Relaxed structures: Fm-3m SrO(100) on Pc Ag2ZnSiO4(010)

6 cells of SrO(100) on 2 of Ag2ZnSiO4(010), with [011] along [101]; the film is strained by −0.6% and −4.8% in the plane and +1.6% along its normal. The learned potential PET-MAD placed the film on the substrate, for up to three pairs of terminations. DFT then relaxed up to 6 Å on each side of the interface, with the rest of the substrate held and the rest of the film rigid, and the same atoms of each slab alone.

The interface (40 Ag, 122 O, 20 Si, 42 Sr and 20 Zn atoms), relaxed in r2SCAN+rVV10:
244
Lattice="-0.1169 6.9467 0 -10.8369 0 0 0 0 57.6" pbc="T T F"
O -8.583 6.5 7.029
O -3.165 6.5 7.029
O -8.856 3.814 7.381
O -3.437 3.814 7.381
Ag -10.617 0.048 7.492
Ag -5.198 0.048 7.492
Ag -8.21 1.662 7.527
Ag -2.791 1.662 7.527
Zn -10.68 3.638 7.755
Zn -5.262 3.638 7.755
O -6.503 5.029 7.761
O -1.085 5.029 7.761
Si -8.131 5.21 7.878
Si -2.712 5.21 7.878
O -5.896 2.003 8.483
O -0.478 2.003 8.483
O -8.563 5.394 9.471
O -3.144 5.394 9.471
Si -10.85 1.705 10.037
Si -5.431 1.705 10.037
O -9.253 1.45 10.145
O -3.834 1.45 10.145
Ag -10.89 5.235 10.198
Ag -5.471 5.235 10.198
O -6.233 0.392 10.575
O -0.814 0.392 10.575
Ag -8.142 3.416 10.569
Ag -2.723 3.416 10.569
Zn -8.247 6.918 10.624
Zn -2.828 6.918 10.624
O -5.826 3.042 10.901
O -0.407 3.042 10.901
O -8.592 6.499 12.513
O -3.174 6.499 12.513
Zn -10.867 3.457 12.761
Zn -5.448 3.457 12.761
O -8.962 3.853 12.835
O -3.544 3.853 12.835
Ag -10.887 6.924 12.807
Ag -5.468 6.924 12.807
Ag -8.177 1.725 13.307
Ag -2.759 1.725 13.307
O -6.569 4.944 13.29
O -1.151 4.944 13.29
Si -8.181 5.177 13.393
Si -2.763 5.177 13.393
O -5.86 1.953 13.918
O -0.442 1.953 13.918
O -8.628 5.426 14.948
O -3.209 5.426 14.948
Si -10.832 1.704 15.473
Si -5.413 1.704 15.473
O -9.22 1.471 15.576
O -3.802 1.471 15.576
Ag -5.526 5.198 15.559
Ag -0.108 5.198 15.559
O -6.195 0.38 16.031
O -0.776 0.38 16.031
Ag -8.119 3.451 16.059
Ag -2.7 3.451 16.059
Zn -8.216 6.93 16.105
Zn -2.797 6.93 16.105
O -5.824 3.026 16.353
O -0.406 3.026 16.353
O -8.592 6.499 17.972
O -3.174 6.499 17.972
Zn -10.867 3.457 18.22
Zn -5.448 3.457 18.22
O -8.962 3.853 18.294
O -3.544 3.853 18.294
Ag -10.887 6.924 18.266
Ag -5.468 6.924 18.266
O -6.569 4.944 18.749
O -1.151 4.944 18.749
Ag -8.177 1.725 18.766
Ag -2.759 1.725 18.766
Si -8.181 5.177 18.852
Si -2.763 5.177 18.852
O -5.86 1.953 19.377
O -0.442 1.953 19.377
O -8.628 5.426 20.407
O -3.209 5.426 20.407
Si -10.832 1.704 20.932
Si -5.413 1.704 20.932
O -9.22 1.471 21.035
O -3.802 1.471 21.035
Ag -5.526 5.198 21.018
Ag -0.108 5.198 21.018
O -6.195 0.38 21.49
O -0.776 0.38 21.49
Ag -8.119 3.451 21.518
Ag -2.7 3.451 21.518
Zn -8.216 6.93 21.564
Zn -2.797 6.93 21.564
O -5.824 3.026 21.812
O -0.406 3.026 21.812
O -8.592 6.499 23.431
O -3.174 6.499 23.431
Zn -10.867 3.457 23.68
Zn -5.448 3.457 23.68
Ag -10.887 6.924 23.726
Ag -5.468 6.924 23.726
O -8.962 3.853 23.753
O -3.544 3.853 23.753
Ag -8.177 1.725 24.225
Ag -2.759 1.725 24.225
O -6.569 4.944 24.208
O -1.151 4.944 24.208
Si -8.181 5.177 24.312
Si -2.763 5.177 24.312
O -5.86 1.953 24.836
O -0.442 1.953 24.836
O -8.628 5.426 25.866
O -3.209 5.426 25.866
Si -10.832 1.704 26.391
Si -5.413 1.704 26.391
O -9.22 1.471 26.494
O -3.802 1.471 26.494
Ag -5.526 5.198 26.477
Ag -0.108 5.198 26.477
O -6.195 0.38 26.949
O -0.776 0.38 26.949
Ag -8.119 3.451 26.977
Ag -2.7 3.451 26.977
Zn -8.216 6.93 27.023
Zn -2.797 6.93 27.023
O -5.824 3.026 27.271
O -0.406 3.026 27.271
O -8.434 6.437 28.901
O -3.112 6.575 28.949
Ag -10.699 6.833 29.035
Zn -10.812 3.491 29.084
Ag -5.437 6.644 29.081
Zn -5.374 3.338 29.162
O -8.916 3.809 29.235
O -3.531 3.931 29.291
Ag -7.799 1.737 29.558
O -1.131 4.951 29.585
O -6.512 4.773 29.747
Si -8.102 5.107 29.8
Si -2.723 5.242 29.824
Ag -2.733 1.789 29.881
O -0.411 1.875 30.045
O -5.377 1.704 30.22
O -8.543 5.39 31.35
O -3.023 5.489 31.439
O -9.02 1.493 31.543
Si -10.631 1.749 31.54
Ag -10.868 5.28 31.61
Si -5.35 1.561 31.86
Ag -5.555 5.042 32.038
O -0.469 0.463 32.299
O -6.234 0.258 32.352
O -3.768 1.4 32.368
O -0.097 3.079 32.447
Zn -8.237 0.002 32.525
O -6.004 2.884 32.544
Ag -2.422 3.468 32.535
Zn -2.338 0.02 32.658
Ag -8.337 3.517 32.68
O -8.925 6.837 34.416
Sr -10.784 1.651 34.635
O -1.992 6.836 34.622
Sr -10.818 5.044 34.67
Sr -6.97 1.693 34.788
Sr -3.66 1.699 34.945
O -8.931 3.381 34.939
O -1.828 3.4 34.935
Sr -7.086 5.136 34.972
Sr -3.701 5.114 35.018
O -5.408 6.86 35.234
O -5.367 3.435 35.294
O -10.812 5.16 37.312
O -10.759 1.621 37.392
Sr -8.986 3.375 37.438
O -7.186 1.644 37.538
Sr -1.739 3.387 37.47
O -7.256 5.149 37.531
Sr -9.04 6.875 37.493
Sr -1.819 6.87 37.472
O -3.492 1.649 37.562
Sr -5.384 3.384 37.628
O -3.553 5.131 37.553
Sr -5.436 6.881 37.6
Sr -10.759 1.656 40.129
Sr -7.147 1.656 40.129
Sr -3.534 1.656 40.129
O -8.982 3.392 40.129
O -5.37 3.392 40.129
O -1.757 3.392 40.129
Sr -10.817 5.129 40.129
Sr -7.205 5.129 40.129
Sr -3.593 5.129 40.129
O -9.04 6.866 40.129
O -5.428 6.866 40.129
O -1.816 6.866 40.129
O -10.759 1.656 42.744
O -7.147 1.656 42.744
O -3.534 1.656 42.744
Sr -8.982 3.392 42.744
Sr -5.37 3.392 42.744
Sr -1.757 3.392 42.744
O -10.817 5.129 42.744
O -7.205 5.129 42.744
O -3.593 5.129 42.744
Sr -9.04 6.866 42.744
Sr -5.428 6.866 42.744
Sr -1.816 6.866 42.744
Sr -10.759 1.656 45.36
Sr -7.147 1.656 45.36
Sr -3.534 1.656 45.36
O -8.982 3.392 45.36
O -5.37 3.392 45.36
O -1.757 3.392 45.36
Sr -10.817 5.129 45.36
Sr -7.205 5.129 45.36
Sr -3.593 5.129 45.36
O -9.04 6.866 45.36
O -5.428 6.866 45.36
O -1.816 6.866 45.36
O -10.759 1.658 47.968
O -7.147 1.658 47.968
O -3.535 1.658 47.968
Sr -8.983 3.393 47.975
Sr -5.37 3.393 47.975
Sr -1.758 3.393 47.975
O -10.818 5.131 47.968
O -7.206 5.131 47.968
O -3.593 5.131 47.968
Sr -9.041 6.867 47.975
Sr -5.429 6.867 47.975
Sr -1.816 6.867 47.975
O -8.982 3.389 50.485
O -5.37 3.389 50.485
O -1.757 3.389 50.485
O -9.04 6.863 50.485
O -5.428 6.863 50.485
O -1.816 6.863 50.485
Sr -10.759 1.655 50.573
Sr -7.147 1.655 50.573
Sr -3.534 1.655 50.573
Sr -10.817 5.129 50.573
Sr -7.205 5.129 50.573
Sr -3.593 5.129 50.573

The strained slab of Fm-3m SrO(100) alone (42 O and 42 Sr atoms), relaxed in r2SCAN+rVV10:
84
Lattice="-0.1169 6.9467 0 -10.8369 0 0 0 0 28.8" pbc="T T F"
Sr -10.754 1.651 6.595
Sr -7.142 1.651 6.594
Sr -3.529 1.651 6.594
Sr -10.812 5.125 6.594
Sr -7.2 5.124 6.595
Sr -3.588 5.125 6.595
O -8.977 3.387 6.662
O -5.364 3.387 6.662
O -1.752 3.387 6.662
O -9.035 6.861 6.662
O -5.423 6.861 6.662
O -1.81 6.861 6.662
O -10.754 1.652 9.154
O -7.141 1.652 9.154
O -3.529 1.652 9.154
Sr -8.977 3.388 9.182
Sr -5.364 3.388 9.182
Sr -1.752 3.388 9.182
O -10.812 5.125 9.154
O -7.2 5.125 9.154
O -3.588 5.125 9.154
Sr -9.035 6.862 9.182
Sr -5.423 6.862 9.182
Sr -1.811 6.862 9.182
Sr -10.753 1.652 11.786
Sr -7.141 1.652 11.786
Sr -3.529 1.652 11.786
O -8.976 3.388 11.786
O -5.364 3.388 11.786
O -1.752 3.388 11.786
Sr -10.812 5.125 11.786
Sr -7.199 5.125 11.786
Sr -3.587 5.125 11.786
O -9.035 6.862 11.786
O -5.423 6.862 11.786
O -1.81 6.862 11.786
O -10.753 1.652 14.401
O -7.141 1.652 14.401
O -3.529 1.652 14.401
Sr -8.976 3.388 14.401
Sr -5.364 3.388 14.401
Sr -1.752 3.388 14.401
O -10.812 5.125 14.401
O -7.199 5.125 14.401
O -3.587 5.125 14.401
Sr -9.035 6.862 14.401
Sr -5.423 6.862 14.401
Sr -1.81 6.862 14.401
Sr -10.753 1.652 17.016
Sr -7.141 1.652 17.016
Sr -3.529 1.652 17.016
O -8.976 3.388 17.016
O -5.364 3.388 17.016
O -1.752 3.388 17.016
Sr -10.812 5.125 17.016
Sr -7.199 5.125 17.016
Sr -3.587 5.125 17.016
O -9.035 6.862 17.016
O -5.423 6.862 17.016
O -1.81 6.862 17.016
O -10.754 1.654 19.625
O -7.142 1.654 19.625
O -3.529 1.654 19.625
Sr -8.977 3.389 19.632
Sr -5.365 3.389 19.632
Sr -1.752 3.389 19.632
O -10.812 5.128 19.625
O -7.2 5.128 19.625
O -3.588 5.128 19.625
Sr -9.036 6.863 19.632
Sr -5.423 6.863 19.632
Sr -1.811 6.863 19.632
O -8.976 3.386 22.141
O -5.364 3.386 22.141
O -1.752 3.386 22.141
O -9.035 6.859 22.141
O -5.423 6.859 22.141
O -1.81 6.859 22.141
Sr -10.753 1.651 22.23
Sr -7.141 1.651 22.23
Sr -3.529 1.651 22.23
Sr -10.812 5.125 22.23
Sr -7.199 5.125 22.23
Sr -3.587 5.125 22.23
